Relaxed structures: I4/mmm Pa(101) on Fm-3m NdSe(100)

9 cells of Pa(101) on 5 of NdSe(100), with [1-1-1] along [01-3]; the film is strained by +4.7% and −4.5% in the plane and −0.7% along its normal. The learned potential PET-MAD placed the film on the substrate, for up to three pairs of terminations. DFT then relaxed up to 6 Å on each side of the interface, with the rest of the substrate held and the rest of the film rigid, and the same atoms of each slab alone.

The strained slab of I4/mmm Pa(101) alone (Pa45), relaxed in r2SCAN+rVV10:
45
Lattice="4.2116 8.4233 0 -8.4233 4.2116 0 0 0 24" pbc="T T F"
Pa -4.902 3.927 7.111
Pa -3.503 6.733 7.114
Pa -2.108 9.537 7.116
Pa -1.737 3.903 7.416
Pa -6.796 6.332 7.381
Pa -0.34 6.706 7.393
Pa -5.385 9.141 7.365
Pa 1.055 9.502 7.396
Pa -4.001 11.941 7.373
Pa -0.728 1.869 9.546
Pa 0.676 4.697 9.541
Pa 2.078 7.486 9.545
Pa -4.049 2.239 9.697
Pa -6.705 3.959 9.676
Pa -2.655 5.033 9.713
Pa -5.298 6.768 9.682
Pa -1.249 7.827 9.708
Pa -3.884 9.57 9.681
Pa -0.11 0.124 12.164
Pa -2.45 2.463 12.164
Pa 1.294 2.931 12.164
Pa -4.79 4.803 12.164
Pa -1.046 5.271 12.164
Pa 2.698 5.739 12.164
Pa -3.386 7.611 12.164
Pa 0.358 8.079 12.164
Pa -1.982 10.419 12.164
Pa -4.086 2.699 14.685
Pa -0.342 3.167 14.685
Pa -6.425 5.039 14.685
Pa -2.682 5.507 14.685
Pa 1.062 5.975 14.685
Pa -5.021 7.846 14.685
Pa -1.278 8.314 14.685
Pa 2.466 8.782 14.685
Pa -3.618 10.654 14.685
Pa -0.316 0.71 17.088
Pa -2.656 3.05 17.088
Pa 1.088 3.518 17.088
Pa -4.995 5.389 17.088
Pa -1.252 5.857 17.088
Pa 2.492 6.325 17.088
Pa -3.592 8.197 17.088
Pa 0.152 8.665 17.088
Pa -2.188 11.005 17.088
